Relaxed surfaces of Cu3O4 (C2/m)

Miller indices refer to the conventional cell with roughly a = 10.9 Å, b = 2.8 Å, c = 5.0 Å, beta = 108.2°. A slab's termination, or an adsorbate's site, needn't be the most stable one. Unless it was free, the lattice is the bulk crystal's, which may come from another functional.

A (100) slab with F added as an adsorbate (Cu24FO32, net moment 8 μB), relaxed in r2SCAN with the first 28 atoms held:
57
Lattice="5.6103 5.0043 0 -5.6103 5.0043 0 0 0 22.1134" pbc="T T F"
O -2.805 4.985 5.829
O 0 4.985 5.829
O 2.805 4.985 5.829
O 0 9.989 5.829
O -2.805 2.562 5.903
O 0 2.562 5.903
O 2.805 2.562 5.903
Cu -4.208 3.771 5.897
Cu -1.403 3.771 5.897
Cu 1.403 3.771 5.897
Cu 4.208 3.771 5.897
O 0 7.566 5.903
Cu 0 1.231 7.214
Cu -2.805 6.236 7.214
Cu 0 6.236 7.214
Cu 2.805 6.236 7.214
O -2.805 4.928 8.532
O 0 4.928 8.532
O 2.805 4.928 8.532
O 0 9.932 8.532
O 0 2.465 8.621
Cu -1.403 3.717 8.629
Cu 1.403 3.717 8.629
O -2.805 7.469 8.621
O 0 7.469 8.621
O 2.805 7.469 8.621
Cu -1.403 8.721 8.629
Cu 1.403 8.721 8.629
Cu 0 1.858 10.97
O -1.393 3.113 10.985
O 1.393 3.113 10.985
Cu -2.811 6.862 10.964
Cu 0 6.864 11.007
Cu 2.811 6.862 10.964
O -1.41 8.117 10.988
O 1.41 8.117 10.988
O -4.215 5.647 11.06
O -1.409 5.649 11.081
O 1.409 5.649 11.081
O 4.215 5.647 11.06
Cu -4.191 4.346 12.373
Cu -1.418 4.347 12.38
Cu 1.418 4.347 12.38
Cu 4.191 4.346 12.373
Cu 0 1.812 13.693
O -1.389 3.018 13.691
O 1.389 3.018 13.691
O -4.222 5.605 13.749
O -1.485 5.578 13.748
O 1.485 5.578 13.748
O 4.222 5.605 13.749
Cu -2.825 6.816 13.688
Cu 2.825 6.816 13.688
O -1.478 8.043 13.671
O 1.478 8.043 13.671
Cu 0 6.819 13.917
F 0 6.845 15.726
